Relaxed structures from a DFT study of Te on Si's site at the intrinsic stacking fault on (111) in SiC (F-43m)

They can include metastable forms, forms that only their symmetry keeps from distorting, and reference structures, such as a clean host or a free molecule. Many lattices were held, and may come from another functional. Learned potentials proposed many of the starting structures, and made any amorphous part.

A periodic cell with the fault and a point defect at one site (132 C, 131 Si and 1 Te atoms), relaxed in r2SCAN:
264
Lattice="9.2362 -5.3325 0 0 10.6651 0 0 0 27.6685" pbc="T T T"
C 4.618 -2.667 1.875
C 7.697 -2.666 1.875
C 0.002 0.001 1.873
C 3.079 0.001 1.876
C 6.156 0.001 1.873
C 1.54 2.665 1.876
C 4.617 2.665 1.876
C 7.698 2.666 1.875
C 0 5.333 1.875
C 3.079 5.33 1.873
C 6.158 5.333 1.875
C 1.54 7.998 1.875
Si 6.158 -3.555 2.503
Si 1.541 -0.889 2.501
Si 4.617 -0.889 2.501
Si 7.695 -0.888 2.5
Si 0.001 1.779 2.501
Si 3.079 1.777 2.506
Si 6.157 1.779 2.501
Si 1.539 4.442 2.501
Si 4.619 4.443 2.501
Si 7.699 4.445 2.5
Si 0 7.11 2.503
Si 3.079 7.107 2.5
C 6.157 -3.555 4.39
C 1.542 -0.89 4.387
C 4.616 -0.891 4.387
C 7.691 -0.885 4.384
C 0 1.78 4.387
C 3.079 1.777 4.397
C 6.158 1.781 4.387
C 1.537 4.442 4.387
C 4.621 4.442 4.387
C 7.703 4.447 4.384
C 0 7.11 4.39
C 3.079 7.103 4.384
Si 7.7 -4.442 5.015
Si 6.155 -1.775 5.015
Si 9.228 -1.773 5.006
Si 1.534 0.885 5.016
Si 4.624 0.885 5.015
Si 7.693 0.89 5.015
Si 3.079 3.562 5.016
Si 6.166 3.56 5.006
Si 1.54 6.218 5.015
Si 4.618 6.217 5.015
Si 0.003 8.89 5.015
Si 3.079 8.878 5.006
C 7.699 -4.44 6.903
C 6.153 -1.777 6.903
C 9.221 -1.768 6.887
C 1.528 0.882 6.908
C 4.63 0.882 6.908
C 7.695 0.893 6.903
C 3.079 3.569 6.908
C 6.173 3.564 6.886
C 1.537 6.217 6.903
C 4.621 6.218 6.903
C 0.005 8.888 6.903
C 3.079 8.87 6.887
Si 7.688 -2.664 7.524
Si 3.079 -0.013 7.501
Si 6.163 -0.003 7.526
Si 9.23 0.007 7.524
Si 1.528 2.673 7.501
Si 4.63 2.673 7.5
Si 7.706 2.669 7.524
Si 3.079 5.338 7.526
Si 6.164 5.339 7.524
Si 9.231 5.33 7.526
Si 1.537 7.99 7.524
Si 4.621 7.99 7.524
C 7.661 -2.656 9.413
C 3.081 -0.27 9.405
C 0.01 0.006 9.426
C 6.149 0.005 9.425
C 9.209 0.026 9.413
C 7.732 2.677 9.413
C 1.307 2.803 9.405
C 4.849 2.8 9.405
C 3.079 5.323 9.425
C 6.185 5.357 9.413
C 1.531 7.962 9.413
C 4.628 7.962 9.413
Te 3.078 1.777 9.727
Si 6.158 -3.556 10.04
Si 7.695 -0.887 10.047
Si 7.7 4.446 10.047
Si -0.001 7.11 10.04
Si 3.08 7.108 10.047
Si 9.154 -3.551 10.07
Si 4.657 -0.963 10.07
Si 6.24 1.781 10.069
Si 1.495 4.514 10.07
Si 4.662 4.513 10.07
Si 1.502 9.703 10.07
C 6.158 -3.555 11.935
C 9.226 -3.557 11.943
C 4.625 -0.897 11.943
C 7.698 -0.889 11.936
C 6.168 1.776 11.942
C 7.696 4.443 11.936
C 1.536 4.454 11.943
C 4.622 4.453 11.942
C 0 7.11 11.935
C 3.079 7.111 11.936
C 1.533 9.768 11.943
C 3.078 1.777 11.961
Si 6.165 -1.781 12.576
Si 9.234 -1.776 12.567
Si 1.524 0.88 12.566
Si 4.633 0.88 12.566
Si 7.704 0.884 12.575
Si 3.079 3.572 12.565
Si 6.16 3.556 12.567
Si 9.229 3.551 12.576
Si 1.54 6.229 12.576
Si 4.618 6.229 12.575
Si 7.69 6.217 12.576
Si 3.079 8.885 12.567
C 3.079 -1.778 14.458
C 6.16 -1.779 14.463
C 1.538 0.888 14.456
C 4.619 0.888 14.455
C 7.699 0.887 14.463
C 0 3.555 14.458
C 3.079 3.556 14.455
C 6.158 3.555 14.458
C 9.234 3.553 14.463
C 1.539 6.224 14.463
C 4.618 6.224 14.463
C 7.695 6.22 14.463
Si 6.157 -3.555 15.096
Si 9.235 -3.555 15.09
Si 4.618 -0.89 15.09
Si 7.698 -0.89 15.094
Si 3.079 1.777 15.086
Si 6.159 1.778 15.09
Si 1.538 4.444 15.09
Si 4.619 4.444 15.09
Si 7.696 4.443 15.094
Si 0 7.11 15.096
Si 3.079 7.111 15.094
Si 1.539 9.775 15.09
C 6.157 -3.556 16.984
C 1.539 -0.889 16.98
C 4.618 -0.889 16.98
C 7.697 -0.889 16.982
C 0 1.777 16.98
C 3.079 1.777 16.977
C 6.157 1.777 16.98
C 1.539 4.443 16.98
C 4.618 4.444 16.98
C 7.697 4.443 16.982
C 0 7.11 16.984
C 3.079 7.11 16.982
Si 7.697 -4.444 17.609
Si 3.079 -1.778 17.608
Si 6.157 -1.778 17.609
Si 1.54 0.889 17.606
Si 4.618 0.888 17.606
Si 7.697 0.888 17.609
Si 0 3.554 17.608
Si 3.079 3.555 17.606
Si 6.157 3.555 17.607
Si 1.54 6.221 17.609
Si 4.618 6.221 17.609
Si 0 8.887 17.609
C 7.697 -4.444 19.492
C 3.079 -1.778 19.492
C 6.157 -1.778 19.492
C 1.54 0.888 19.491
C 4.618 0.888 19.49
C 7.697 0.888 19.492
C 0 3.554 19.492
C 3.079 3.554 19.49
C 6.157 3.554 19.491
C 1.54 6.22 19.492
C 4.618 6.22 19.492
C 0 8.887 19.492
Si 4.618 -2.667 20.12
Si 7.697 -2.667 20.12
Si 0 0 20.12
Si 3.079 0 20.12
Si 6.157 0 20.12
Si 1.54 2.666 20.12
Si 4.618 2.666 20.12
Si 7.697 2.666 20.12
Si 0 5.332 20.12
Si 3.079 5.332 20.12
Si 6.158 5.332 20.12
Si 1.54 7.998 20.12
C 4.618 -2.667 22.005
C 7.697 -2.666 22.005
C 0 0 22.005
C 3.079 0 22.004
C 6.157 0 22.005
C 1.54 2.666 22.005
C 4.618 2.666 22.004
C 7.697 2.666 22.005
C 0 5.332 22.005
C 3.079 5.332 22.005
C 6.158 5.332 22.005
C 1.54 7.998 22.005
Si 6.158 -3.556 22.633
Si 1.54 -0.889 22.633
Si 4.618 -0.889 22.633
Si 7.697 -0.889 22.633
Si 0 1.777 22.633
Si 3.079 1.777 22.632
Si 6.158 1.777 22.633
Si 1.539 4.443 22.633
Si 4.619 4.443 22.633
Si 7.697 4.443 22.633
Si 0 7.11 22.633
Si 3.079 7.109 22.633
C 6.158 -3.555 24.517
C 1.54 -0.889 24.517
C 4.618 -0.889 24.517
C 7.697 -0.889 24.517
C 0 1.777 24.517
C 3.079 1.777 24.516
C 6.158 1.777 24.517
C 1.54 4.443 24.517
C 4.618 4.443 24.517
C 7.697 4.443 24.517
C 0 7.11 24.517
C 3.079 7.11 24.518
Si 7.697 -4.444 25.145
Si 3.079 -1.778 25.146
Si 6.158 -1.778 25.145
Si 1.54 0.888 25.145
Si 4.618 0.888 25.145
Si 7.697 0.888 25.145
Si 0 3.555 25.146
Si 3.079 3.554 25.145
Si 6.158 3.555 25.146
Si 1.54 6.221 25.145
Si 4.619 6.221 25.145
Si 0 8.887 25.145
C 7.697 -4.444 27.03
C 3.079 -1.778 27.032
C 6.158 -1.778 27.031
C 1.54 0.888 27.03
C 4.618 0.888 27.03
C 7.697 0.888 27.031
C 0 3.555 27.031
C 3.079 3.554 27.03
C 6.158 3.554 27.031
C 1.54 6.221 27.031
C 4.618 6.221 27.03
C 0.001 8.887 27.031
Si 4.619 -2.667 27.658
Si 7.697 -2.667 27.658
Si 0.001 0 27.657
Si 3.079 0 27.659
Si 6.157 0 27.657
Si 1.54 2.665 27.658
Si 4.618 2.665 27.659
Si 7.698 2.666 27.658
Si 0 5.333 27.658
Si 3.079 5.331 27.657
Si 6.158 5.332 27.658
Si 1.539 7.998 27.658

A periodic cell with the fault and a point defect at one site (132 C, 131 Si and 1 Te atoms), relaxed in r2SCAN:
264
Lattice="9.2362 -5.3325 0 0 10.6651 0 0 0 27.6685" pbc="T T T"
C 7.701 -2.67 1.872
C 0.007 -0.003 1.867
C 3.084 -0.005 1.87
C 6.163 -0.005 1.87
C 1.544 2.662 1.87
C 4.623 2.661 1.87
C 7.702 2.663 1.871
C 0.003 5.328 1.872
C 3.083 5.325 1.867
C 6.163 5.329 1.87
C 1.544 7.993 1.87
C 4.622 7.993 1.871
Si 4.624 -0.893 2.495
Si 7.701 -0.893 2.499
Si 0.004 1.774 2.494
Si 3.084 1.773 2.494
Si 6.162 1.772 2.495
Si 1.543 4.44 2.495
Si 4.623 4.439 2.494
Si 7.706 4.443 2.491
Si 0.005 7.106 2.498
Si 3.083 7.1 2.491
Si 6.162 7.105 2.498
Si 1.544 9.771 2.494
C 4.626 -0.895 4.38
C 7.703 -0.894 4.386
C 0.005 1.774 4.38
C 3.085 1.772 4.379
C 6.166 1.772 4.38
C 1.543 4.438 4.38
C 4.628 4.437 4.379
C 7.713 4.445 4.372
C 0.007 7.105 4.384
C 3.084 7.092 4.372
C 6.164 7.104 4.384
C 1.549 9.769 4.379
Si 7.705 -4.447 5.008
Si 6.163 -1.785 5.012
Si 1.543 0.886 4.999
Si 4.625 0.883 5.001
Si 7.704 0.885 5.012
Si 0.007 3.549 5.01
Si 3.082 3.551 4.999
Si 6.181 3.554 4.989
Si 1.544 6.213 5.008
Si 4.625 6.213 5.008
Si 0.01 8.883 5.008
Si 3.09 8.865 4.989
C 7.708 -4.445 6.897
C 6.165 -1.784 6.899
C 1.541 0.882 6.885
C 4.619 0.887 6.898
C 7.705 0.884 6.899
C 0.01 3.548 6.9
C 3.084 3.555 6.885
C 6.197 3.561 6.862
C 1.545 6.21 6.897
C 4.628 6.209 6.897
C 3.092 8.848 6.862
C 0.015 8.883 6.897
Si 3.064 -0.047 7.446
Si 4.651 2.701 7.446
Si 7.706 -2.668 7.529
Si 6.168 -0.008 7.522
Si 1.552 2.658 7.509
Si 7.714 2.661 7.521
Si 0.004 5.324 7.529
Si 3.088 5.328 7.525
Si 6.171 5.33 7.522
Si 1.548 7.986 7.522
Si 4.63 7.984 7.521
Si 0.007 10.658 7.525
C 3.01 -0.237 9.286
C 4.787 2.842 9.285
C 7.707 -2.663 9.419
C 6.16 -0.002 9.402
C 1.523 2.675 9.41
C 7.72 2.663 9.415
C 0.001 5.319 9.419
C 3.078 5.338 9.416
C 9.23 5.329 9.416
C 6.188 5.36 9.416
C 1.53 7.957 9.416
C 4.631 7.979 9.415
Si 6.175 -3.548 10.046
Si 4.635 -0.908 10.047
Si 7.699 -0.892 10.04
Si 6.182 1.772 10.047
Si 7.697 4.442 10.048
Si 4.642 4.526 10.032
Si 0.001 7.089 10.046
Si 3.079 7.109 10.048
Si 1.479 9.712 10.033
Si 9.228 -3.567 10.056
Te 3.338 1.626 10.144
Si 1.545 4.456 10.057
C 9.219 -3.551 11.942
C 6.148 -3.55 11.934
C 1.529 -0.881 11.931
C 4.598 -0.892 11.941
C 7.684 -0.883 11.934
C 6.149 1.795 11.941
C 9.226 1.781 11.934
C 4.605 4.447 11.931
C 7.687 4.448 11.937
C 1.526 4.455 11.943
C 3.069 7.115 11.936
C 3.004 1.819 12.195
Si 6.144 -1.776 12.572
Si 9.225 -1.772 12.575
Si 1.472 0.88 12.634
Si 4.627 0.883 12.592
Si 7.688 0.897 12.572
Si 3.051 3.616 12.634
Si 6.151 3.563 12.575
Si 9.221 3.555 12.571
Si 1.526 6.233 12.569
Si 4.61 6.233 12.571
Si 7.679 6.225 12.569
Si 3.067 8.888 12.575
C 6.149 -1.773 14.463
C 9.229 -1.775 14.467
C 1.512 0.878 14.505
C 4.617 0.888 14.483
C 7.688 0.892 14.463
C 3.073 3.582 14.505
C 6.145 3.561 14.467
C 9.225 3.557 14.463
C 1.529 6.228 14.463
C 4.61 6.228 14.463
C 7.685 6.225 14.463
C 3.066 8.893 14.467
Si 9.217 -3.551 15.111
Si 6.148 -3.549 15.095
Si 4.611 -0.887 15.103
Si 7.688 -0.885 15.096
Si 3.07 1.781 15.103
Si 6.151 1.781 15.103
Si 9.226 1.781 15.095
Si 7.687 4.447 15.096
Si 1.525 4.456 15.111
Si 4.616 4.457 15.113
Si 3.07 7.115 15.096
Si 1.525 9.769 15.113
C 6.15 -3.551 16.986
C 9.225 -3.55 16.996
C 4.61 -0.889 16.991
C 7.688 -0.885 16.987
C 3.071 1.781 16.992
C 6.152 1.782 16.991
C 9.228 1.78 16.986
C 1.528 4.449 16.996
C 4.616 4.45 16.998
C 7.691 4.447 16.987
C 3.072 7.111 16.987
C 1.532 9.774 16.998
Si 6.15 -1.775 17.614
Si 9.226 -1.773 17.619
Si 1.532 0.891 17.616
Si 4.612 0.891 17.614
Si 7.69 0.892 17.614
Si 3.072 3.559 17.616
Si 6.154 3.558 17.618
Si 9.228 3.556 17.617
Si 1.531 6.226 17.616
Si 4.612 6.226 17.617
Si 7.688 6.224 17.616
Si 3.073 8.887 17.618
C 6.153 -1.777 19.498
C 9.231 -1.776 19.5
C 1.534 0.89 19.498
C 4.613 0.89 19.497
C 7.692 0.89 19.498
C 3.074 3.557 19.499
C 6.153 3.556 19.5
C 9.23 3.555 19.499
C 1.534 6.224 19.498
C 4.613 6.224 19.499
C 7.691 6.222 19.499
C 3.074 8.888 19.5
Si 4.614 -2.665 20.126
Si 7.692 -2.666 20.126
Si 3.074 0.001 20.124
Si 6.153 0.001 20.124
Si 9.232 0.002 20.125
Si 1.535 2.667 20.125
Si 4.614 2.667 20.125
Si 7.692 2.667 20.126
Si 3.074 5.334 20.125
Si 6.153 5.333 20.126
Si 9.231 5.333 20.125
Si 1.535 8 20.126
C 7.694 -2.667 22.009
C 3.076 0 22.008
C 6.155 0 22.008
C 9.234 0 22.009
C 1.537 2.666 22.009
C 4.615 2.666 22.009
C 7.694 2.666 22.01
C 3.076 5.333 22.009
C 6.154 5.332 22.01
C 9.233 5.332 22.009
C 1.537 7.999 22.009
C 4.616 7.999 22.01
Si 9.234 -3.556 22.635
Si 4.616 -0.889 22.635
Si 7.695 -0.889 22.635
Si 3.077 1.777 22.634
Si 6.155 1.777 22.635
Si 9.234 1.777 22.635
Si 1.537 4.443 22.635
Si 4.616 4.443 22.635
Si 7.694 4.443 22.635
Si 3.077 7.11 22.635
Si 6.155 7.11 22.635
Si 1.537 9.776 22.634
C 4.618 -0.89 24.518
C 7.696 -0.89 24.519
C 0 1.776 24.518
C 3.079 1.776 24.517
C 6.157 1.776 24.519
C 1.539 4.442 24.518
C 4.618 4.442 24.518
C 7.696 4.442 24.519
C 0 7.108 24.519
C 3.078 7.108 24.519
C 6.157 7.109 24.519
C 1.539 9.775 24.518
Si 6.157 -1.779 25.145
Si 1.54 0.887 25.144
Si 4.618 0.887 25.144
Si 7.697 0.887 25.145
Si 0 3.553 25.145
Si 3.079 3.553 25.144
Si 6.158 3.553 25.144
Si 1.539 6.219 25.145
Si 4.618 6.219 25.144
Si 7.697 6.22 25.145
Si 0 8.886 25.144
Si 3.079 8.886 25.144
C 7.699 -4.446 27.029
C 6.159 -1.78 27.029
C 1.542 0.886 27.027
C 4.62 0.886 27.029
C 7.699 0.886 27.029
C 0.002 3.552 27.029
C 3.081 3.551 27.027
C 6.16 3.552 27.029
C 1.541 6.218 27.029
C 4.62 6.218 27.028
C 0.002 8.885 27.028
C 3.081 8.884 27.029
Si 7.699 -2.669 27.655
Si 0.004 -0.002 27.652
Si 3.081 -0.003 27.654
Si 6.16 -0.003 27.655
Si 1.542 2.663 27.654
Si 4.621 2.663 27.654
Si 7.7 2.664 27.654
Si 0.002 5.33 27.655
Si 3.081 5.328 27.652
Si 6.16 5.33 27.654
Si 1.541 7.996 27.654
Si 4.621 7.995 27.654

A periodic cell with the fault and a point defect at one site (132 C, 131 Si and 1 Te atoms), relaxed in r2SCAN:
264
Lattice="9.2362 -5.3325 0 0 10.6651 0 0 0 27.6685" pbc="T T T"
C 7.69 -2.67 1.872
C 3.072 -0.004 1.871
C 6.15 -0.003 1.87
C 9.229 -0.004 1.872
C 1.533 2.662 1.871
C 4.612 2.662 1.872
C 7.691 2.662 1.873
C 3.073 5.327 1.871
C 6.151 5.329 1.873
C 9.23 5.329 1.87
C 1.533 7.994 1.872
C 4.612 7.994 1.872
Si 9.229 -3.559 2.495
Si 4.612 -0.893 2.495
Si 7.689 -0.892 2.495
Si 3.072 1.774 2.495
Si 6.151 1.774 2.496
Si 9.23 1.773 2.498
Si 1.533 4.44 2.495
Si 4.612 4.44 2.496
Si 7.692 4.441 2.496
Si 3.072 7.104 2.495
Si 6.151 7.106 2.498
Si 1.533 9.772 2.495
C 9.229 -3.557 4.382
C 4.611 -0.893 4.383
C 7.686 -0.89 4.381
C 3.073 1.774 4.384
C 6.152 1.775 4.385
C 9.23 1.773 4.386
C 1.532 4.439 4.383
C 4.614 4.44 4.385
C 7.695 4.443 4.382
C 3.073 7.1 4.381
C 6.151 7.107 4.386
C 1.534 9.771 4.382
Si 6.15 -1.781 5.007
Si 9.223 -1.777 4.995
Si 1.531 0.884 4.996
Si 4.614 0.884 4.999
Si 7.691 0.886 5.007
Si 3.073 3.553 4.999
Si 6.159 3.556 4.997
Si 9.232 3.551 5.007
Si 1.533 6.216 5.007
Si 4.613 6.217 5.007
Si 7.691 6.219 5.007
Si 3.073 8.875 4.995
C 7.695 -4.443 6.898
C 6.149 -1.779 6.899
C 9.215 -1.771 6.883
C 1.532 0.884 6.897
C 4.614 0.886 6.901
C 7.69 0.889 6.899
C 3.074 3.553 6.901
C 6.17 3.562 6.887
C 1.534 6.214 6.899
C 4.615 6.215 6.899
C -0.001 8.885 6.899
C 3.074 8.866 6.883
Si 7.685 -2.667 7.517
Si 3.072 -0.028 7.454
Si 6.158 -0.005 7.519
Si 9.228 0.003 7.516
Si 1.512 2.675 7.454
Si 4.638 2.678 7.458
Si 7.702 2.665 7.518
Si 3.075 5.336 7.519
Si 6.159 5.338 7.518
Si 9.227 5.327 7.518
Si 1.533 7.989 7.517
Si 4.617 7.99 7.516
C 7.676 -2.659 9.412
C 3.069 -0.16 9.358
C 6.153 0.002 9.416
C 9.22 0.008 9.411
C 1.396 2.737 9.358
C 4.763 2.75 9.368
C 7.717 2.672 9.413
C 3.078 5.328 9.416
C 6.172 5.347 9.413
C 9.234 5.332 9.414
C 1.535 7.977 9.412
C 4.617 7.98 9.411
Si 6.156 -3.553 10.041
Si 7.696 -0.889 10.044
Te 3.082 1.779 10.025
Si 7.696 4.443 10.044
Si 0.001 7.108 10.041
Si 3.078 7.109 10.044
Si 9.166 -3.572 10.05
Si 4.662 -0.939 10.051
Si 6.228 1.764 10.054
Si 1.518 4.506 10.051
Si 4.642 4.512 10.054
Si 1.49 9.724 10.05
C 6.161 -3.552 11.932
C 1.544 -0.888 11.933
C 4.621 -0.887 11.934
C 7.701 -0.887 11.934
C 0.003 1.781 11.933
C 6.166 1.781 11.936
C 1.542 4.446 11.934
C 4.625 4.449 11.936
C 7.701 4.446 11.933
C 0.005 7.112 11.932
C 3.083 7.113 11.934
C 3.088 1.783 12.084
Si 3.083 -1.78 12.57
Si 6.168 -1.78 12.569
Si 1.5 0.866 12.605
Si 4.67 0.866 12.607
Si 7.711 0.888 12.571
Si 0 3.56 12.57
Si 3.085 3.611 12.607
Si 6.167 3.56 12.571
Si 9.235 3.552 12.569
Si 1.543 6.231 12.569
Si 4.624 6.233 12.571
Si 7.694 6.221 12.569
C 7.703 -4.44 14.459
C 3.085 -1.773 14.46
C 6.164 -1.775 14.46
C 1.541 0.89 14.476
C 4.631 0.889 14.477
C 7.704 0.892 14.46
C 0.007 3.558 14.46
C 3.085 3.566 14.477
C 6.164 3.558 14.461
C 1.545 6.225 14.46
C 4.625 6.226 14.46
C 0.006 8.891 14.459
Si 6.164 -3.552 15.095
Si 1.544 -0.892 15.101
Si 4.625 -0.893 15.102
Si 7.702 -0.885 15.095
Si -0.001 1.783 15.101
Si 3.086 1.781 15.103
Si 6.171 1.783 15.103
Si 7.703 4.448 15.095
Si 1.54 4.452 15.102
Si 4.63 4.452 15.103
Si 0.006 7.113 15.095
Si 3.085 7.113 15.095
C 6.162 -3.553 16.983
C 1.544 -0.888 16.986
C 4.622 -0.888 16.987
C 7.701 -0.886 16.983
C 0.003 1.781 16.986
C 3.083 1.78 16.986
C 6.164 1.781 16.987
C 1.542 4.447 16.987
C 4.624 4.447 16.987
C 7.702 4.446 16.983
C 0.005 7.112 16.983
C 3.083 7.112 16.983
Si 7.7 -4.442 17.614
Si 3.083 -1.777 17.615
Si 6.162 -1.776 17.614
Si 1.542 0.89 17.614
Si 4.623 0.89 17.614
Si 7.702 0.89 17.614
Si 0.002 3.558 17.615
Si 3.083 3.558 17.615
Si 6.163 3.558 17.615
Si 1.543 6.224 17.614
Si 4.622 6.224 17.614
Si 0.003 8.889 17.614
C 7.698 -4.444 19.494
C 3.08 -1.778 19.495
C 6.159 -1.778 19.494
C 1.54 0.889 19.494
C 4.62 0.889 19.494
C 7.699 0.889 19.494
C 0.001 3.555 19.495
C 3.08 3.555 19.494
C 6.159 3.555 19.495
C 1.541 6.222 19.494
C 4.619 6.222 19.494
C 0.001 8.887 19.494
Si 4.619 -2.666 20.125
Si 7.698 -2.667 20.125
Si 0 0 20.125
Si 3.08 0 20.125
Si 6.159 0 20.125
Si 1.54 2.666 20.125
Si 4.619 2.666 20.125
Si 7.698 2.666 20.125
Si 0.001 5.333 20.125
Si 3.08 5.333 20.125
Si 6.158 5.333 20.125
Si 1.54 7.999 20.125
C 7.696 -2.668 22.006
C 3.077 -0.002 22.006
C 6.156 -0.002 22.006
C 9.235 -0.001 22.006
C 1.538 2.665 22.006
C 4.617 2.665 22.006
C 7.696 2.665 22.006
C 3.078 5.331 22.006
C 6.156 5.331 22.006
C 9.235 5.331 22.006
C 1.538 7.997 22.006
C 4.617 7.997 22.006
Si 9.234 -3.557 22.635
Si 4.617 -0.89 22.635
Si 7.695 -0.89 22.635
Si 3.077 1.776 22.635
Si 6.156 1.776 22.635
Si 9.235 1.776 22.636
Si 1.538 4.442 22.635
Si 4.616 4.442 22.635
Si 7.695 4.442 22.635
Si 3.077 7.108 22.635
Si 6.156 7.108 22.635
Si 1.538 9.775 22.635
C 9.233 -3.558 24.517
C 4.615 -0.892 24.517
C 7.693 -0.892 24.517
C 3.075 1.775 24.516
C 6.154 1.775 24.517
C 9.233 1.775 24.517
C 1.536 4.441 24.517
C 4.615 4.441 24.517
C 7.693 4.441 24.517
C 3.075 7.107 24.517
C 6.154 7.107 24.517
C 1.536 9.773 24.517
Si 6.154 -1.78 25.146
Si 9.233 -1.781 25.146
Si 1.536 0.886 25.145
Si 4.614 0.886 25.145
Si 7.693 0.886 25.146
Si 3.075 3.552 25.145
Si 6.154 3.552 25.146
Si 9.232 3.552 25.146
Si 1.536 6.218 25.146
Si 4.614 6.218 25.146
Si 7.693 6.218 25.146
Si 3.075 8.885 25.146
C 6.152 -1.781 27.029
C 9.231 -1.781 27.029
C 1.534 0.885 27.028
C 4.613 0.885 27.028
C 7.692 0.885 27.029
C 3.074 3.551 27.028
C 6.152 3.552 27.029
C 9.231 3.551 27.029
C 1.534 6.218 27.029
C 4.613 6.218 27.029
C 7.692 6.218 27.029
C 3.074 8.884 27.029
Si 7.691 -2.67 27.656
Si 3.073 -0.004 27.655
Si 6.152 -0.003 27.655
Si 9.231 -0.003 27.656
Si 1.534 2.663 27.655
Si 4.613 2.663 27.656
Si 7.692 2.663 27.656
Si 3.074 5.328 27.655
Si 6.152 5.329 27.656
Si 9.231 5.329 27.655
Si 1.534 7.995 27.656
Si 4.613 7.995 27.656
